Relaxed structures: R-3m Bi2GeTe4(0001) on R-3m AgScO2(01-12)

6 cells of Bi2GeTe4(0001) on 5 of AgScO2(01-12), with [1-210] along [4-3-11]; the film is strained by +5.0% and +0.9% in the plane and −2.8% along its normal. The learned potential PET-MAD placed the film on the substrate, for up to three pairs of terminations. DFT then relaxed up to 6 Å on each side of the interface, with the rest of the substrate held and the rest of the film rigid, and the same atoms of each slab alone.

The interface (35 Ag, 24 Bi, 12 Ge, 70 O, 35 Sc and 48 Te atoms), relaxed in r2SCAN+rVV10:
224
Lattice="-6.3988 6.4604 0 -9.5981 -6.4604 0 0 0 57.6" pbc="T T F"
O -12.799 -2.837 6.881
O -9.599 -2.837 6.881
O -6.4 -2.837 6.881
O -9.599 3.623 6.881
O -6.4 3.623 6.881
Ag -9.599 -4.811 7.461
Sc -11.197 -1.779 7.471
Sc -7.997 -1.779 7.471
Sc -4.798 -1.779 7.471
Ag -12.798 1.649 7.461
Ag -9.599 1.649 7.461
Ag -6.4 1.649 7.461
Ag -3.2 1.649 7.461
Sc -7.997 4.682 7.471
Sc -4.798 4.682 7.471
O -12.797 -0.381 7.906
O -9.598 -0.381 7.906
O -6.399 -0.381 7.906
O -3.199 -0.381 7.906
O -6.399 6.079 7.906
O -11.197 -1.992 9.485
O -7.998 -1.992 9.485
O -4.799 -1.992 9.485
O -7.998 4.469 9.485
O -4.799 4.469 9.485
Sc -12.798 -0.703 9.99
Sc -9.598 -0.703 9.99
Sc -6.399 -0.703 9.99
Sc -3.2 -0.703 9.99
Sc -6.399 5.757 9.99
Ag -11.197 -3.974 10.066
Ag -7.997 -3.974 10.066
Ag -11.197 2.486 10.066
Ag -7.997 2.486 10.066
Ag -4.798 2.486 10.066
O -14.396 0.5 10.602
O -11.197 0.5 10.602
O -7.997 0.5 10.602
O -4.798 0.5 10.602
O -1.599 0.5 10.602
O -12.797 -1.188 12.061
O -9.598 -1.188 12.061
O -6.399 -1.188 12.061
O -3.199 -1.188 12.061
O -6.399 5.272 12.061
Ag -12.797 -3.169 12.652
Ag -9.598 -3.169 12.652
Ag -6.399 -3.169 12.652
Sc -14.397 0.061 12.652
Sc -11.198 0.061 12.652
Sc -7.998 0.061 12.652
Sc -4.799 0.061 12.652
Sc -1.6 0.061 12.652
Ag -9.598 3.292 12.652
Ag -6.399 3.292 12.652
O -9.598 -5.149 13.242
O -12.797 1.311 13.242
O -9.598 1.311 13.242
O -6.399 1.311 13.242
O -3.199 1.311 13.242
O -14.397 -0.396 14.716
O -11.198 -0.396 14.716
O -7.998 -0.396 14.716
O -4.799 -0.396 14.716
O -1.6 -0.396 14.716
Sc -9.598 -5.607 15.307
Ag -11.198 -2.377 15.307
Ag -7.998 -2.377 15.307
Ag -4.799 -2.377 15.307
Sc -12.797 0.854 15.307
Sc -9.598 0.854 15.307
Sc -6.399 0.854 15.307
Sc -3.199 0.854 15.307
Ag -7.998 4.084 15.307
Ag -4.799 4.084 15.307
O -11.198 -4.357 15.898
O -7.998 -4.357 15.898
O -11.198 2.103 15.898
O -7.998 2.103 15.898
O -4.799 2.103 15.898
O -9.598 -6.064 17.371
O -12.797 0.396 17.371
O -9.598 0.396 17.371
O -6.399 0.396 17.371
O -3.199 0.396 17.371
Sc -11.198 -4.815 17.962
Sc -7.998 -4.815 17.962
Ag -12.797 -1.584 17.962
Ag -9.598 -1.584 17.962
Ag -6.399 -1.584 17.962
Ag -3.199 -1.584 17.962
Sc -11.198 1.646 17.962
Sc -7.998 1.646 17.962
Sc -4.799 1.646 17.962
Ag -6.399 4.876 17.962
O -9.598 -3.565 18.553
O -6.399 -3.565 18.553
O -9.598 2.896 18.553
O -6.399 2.896 18.553
O -3.199 2.896 18.553
O -7.997 -5.267 20.017
O -11.194 1.206 20.019
O -8.001 1.206 20.021
O -4.805 1.202 20.014
O -1.599 1.189 20.015
Sc -9.598 -4.058 20.616
Sc -6.401 -4.05 20.616
Ag -14.393 -0.79 20.578
Ag -11.2 -0.784 20.556
Ag -8.005 -0.782 20.562
Ag -4.804 -0.774 20.563
Ag -1.594 -0.789 20.583
Sc -9.594 2.425 20.616
Sc -6.4 2.419 20.626
Sc -3.205 2.402 20.614
O -11.204 -2.774 21.113
O -8.001 -2.767 21.126
O -4.802 -2.751 21.131
O -7.994 3.694 21.168
O -4.797 3.688 21.151
O -9.599 -4.383 22.713
O -12.799 2.1 22.694
O -9.624 2.104 22.698
O -6.391 2.057 22.702
O -3.185 2.06 22.693
Sc -11.21 -2.999 23.119
Sc -8.009 -2.999 23.141
Sc -4.802 -2.985 23.134
Ag -12.798 0.076 23.148
Ag -9.625 0.104 23.125
Ag -9.586 -6.413 23.162
Ag -6.412 0.055 23.182
Ag -3.176 0.052 23.182
Sc -7.991 3.422 23.194
Sc -4.789 3.43 23.172
O -9.623 -1.866 23.594
O -12.795 -1.907 23.683
O -6.416 -1.92 23.733
O -3.184 -1.924 23.75
O -6.387 4.511 23.733
Te -0.601 -0.32 26.337
Te -12.299 0.708 26.282
Te -8.046 1.766 26.255
Te -9.006 -2.65 26.391
Te -4.806 -1.401 26.359
Te -3.765 2.766 26.354
Bi -11.585 -1.765 28.004
Bi -7.228 -0.769 28.031
Bi -10.498 2.516 27.972
Bi -6.279 3.585 27.972
Bi -8.391 -5.037 28.055
Bi -3.025 0.346 28.064
Te -6.554 -3.153 30.049
Te -13.969 -1.145 30.036
Te -9.805 0.041 30.037
Te -10.817 -4.236 30.067
Te -5.539 1.142 30.065
Te -8.671 4.299 30.054
Ge -9.044 -2.436 31.655
Ge -4.778 -1.36 31.655
Ge -0.512 -0.283 31.655
Ge -12.243 0.794 31.655
Ge -7.977 1.871 31.655
Ge -3.712 2.947 31.655
Te -8.32 -4.958 33.289
Te -11.519 -1.728 33.289
Te -7.253 -0.651 33.289
Te -2.988 0.426 33.289
Te -10.453 2.579 33.289
Te -6.187 3.656 33.289
Bi -10.808 -4.218 35.315
Bi -6.542 -3.142 35.315
Bi -14.007 -0.988 35.315
Bi -9.741 0.089 35.315
Bi -5.475 1.165 35.315
Bi -8.675 4.396 35.315
Te -9.012 -2.409 36.99
Te -4.746 -1.332 36.99
Te -0.48 -0.255 36.99
Te -12.211 0.821 36.99
Te -7.945 1.898 36.99
Te -3.679 2.975 36.99
Te -8.35 -5.002 40.008
Te -11.549 -1.772 40.008
Te -7.283 -0.695 40.008
Te -3.018 0.382 40.008
Te -10.483 2.535 40.008
Te -6.217 3.612 40.008
Bi -10.827 -4.253 41.685
Bi -6.561 -3.176 41.685
Bi -14.027 -1.022 41.685
Bi -9.761 0.054 41.685
Bi -5.495 1.131 41.685
Bi -8.694 4.361 41.685
Te -9.038 -2.46 43.713
Te -4.773 -1.383 43.713
Te -0.507 -0.306 43.713
Te -12.238 0.771 43.713
Te -7.972 1.847 43.713
Te -3.706 2.924 43.713
Ge -8.333 -4.949 45.348
Ge -11.532 -1.718 45.348
Ge -7.266 -0.642 45.348
Ge -3.001 0.435 45.348
Ge -10.466 2.589 45.348
Ge -6.2 3.665 45.348
Te -10.785 -4.21 46.989
Te -6.519 -3.133 46.989
Te -13.985 -0.979 46.989
Te -9.719 0.097 46.989
Te -5.453 1.174 46.989
Te -8.652 4.404 46.989
Bi -8.991 -2.369 49.041
Bi -4.725 -1.292 49.041
Bi -0.459 -0.216 49.041
Bi -12.191 0.861 49.041
Bi -7.925 1.938 49.041
Bi -3.659 3.015 49.041
Te -8.257 -4.859 50.715
Te -11.457 -1.628 50.715
Te -7.191 -0.551 50.715
Te -2.925 0.525 50.715
Te -10.39 2.679 50.715
Te -6.124 3.755 50.715

The strained slab of R-3m Bi2GeTe4(0001) alone (24 Bi, 12 Ge and 48 Te atoms), relaxed in r2SCAN+rVV10:
84
Lattice="-6.3988 6.4604 0 -9.5981 -6.4604 0 0 0 38.4" pbc="T T F"
Te -9.095 -2.539 6.989
Te -4.829 -1.465 6.991
Te -12.295 0.688 6.988
Te -8.03 1.761 6.987
Te -3.761 2.842 6.991
Te -6.961 6.07 6.992
Bi -8.372 -5.013 8.664
Bi -11.569 -1.783 8.663
Bi -7.304 -0.708 8.664
Bi -3.037 0.37 8.665
Bi -10.504 2.52 8.663
Bi -6.238 3.597 8.661
Te -10.834 -4.277 10.714
Te -6.567 -3.201 10.713
Te -14.033 -1.051 10.714
Te -9.767 0.027 10.714
Te -5.503 1.104 10.713
Te -8.7 4.333 10.712
Ge -9.044 -2.425 12.352
Ge -4.778 -1.348 12.352
Ge -0.512 -0.271 12.352
Ge -12.243 0.805 12.352
Ge -7.977 1.882 12.352
Ge -3.712 2.959 12.352
Te -8.32 -4.946 13.987
Te -11.519 -1.716 13.987
Te -7.253 -0.639 13.987
Te -2.988 0.437 13.987
Te -10.453 2.591 13.987
Te -6.187 3.667 13.987
Bi -10.808 -4.207 16.013
Bi -6.542 -3.13 16.013
Bi -14.007 -0.977 16.013
Bi -9.741 0.1 16.013
Bi -5.475 1.177 16.013
Bi -8.675 4.407 16.013
Te -9.012 -2.397 17.688
Te -4.746 -1.321 17.688
Te -0.48 -0.244 17.688
Te -12.211 0.833 17.688
Te -7.945 1.91 17.688
Te -3.679 2.986 17.688
Te -8.35 -4.991 20.706
Te -11.549 -1.76 20.706
Te -7.283 -0.684 20.706
Te -3.018 0.393 20.706
Te -10.483 2.547 20.706
Te -6.217 3.623 20.706
Bi -10.827 -4.241 22.382
Bi -6.561 -3.164 22.382
Bi -14.027 -1.011 22.382
Bi -9.761 0.066 22.382
Bi -5.495 1.142 22.382
Bi -8.694 4.373 22.382
Te -9.039 -2.448 24.411
Te -4.773 -1.372 24.411
Te -0.507 -0.295 24.411
Te -12.238 0.782 24.411
Te -7.972 1.859 24.411
Te -3.706 2.935 24.411
Ge -8.333 -4.937 26.046
Ge -11.532 -1.707 26.046
Ge -7.266 -0.63 26.046
Ge -3.001 0.446 26.046
Ge -10.466 2.6 26.046
Ge -6.2 3.677 26.046
Te -10.785 -4.198 27.686
Te -6.519 -3.121 27.686
Te -13.985 -0.968 27.686
Te -9.719 0.109 27.686
Te -5.453 1.186 27.686
Te -8.652 4.416 27.686
Bi -8.991 -2.358 29.739
Bi -4.725 -1.281 29.739
Bi -0.46 -0.204 29.739
Bi -12.191 0.872 29.739
Bi -7.925 1.949 29.739
Bi -3.659 3.026 29.739
Te -8.257 -4.847 31.413
Te -11.457 -1.617 31.413
Te -7.191 -0.54 31.413
Te -2.925 0.537 31.413
Te -10.39 2.69 31.413
Te -6.124 3.767 31.413
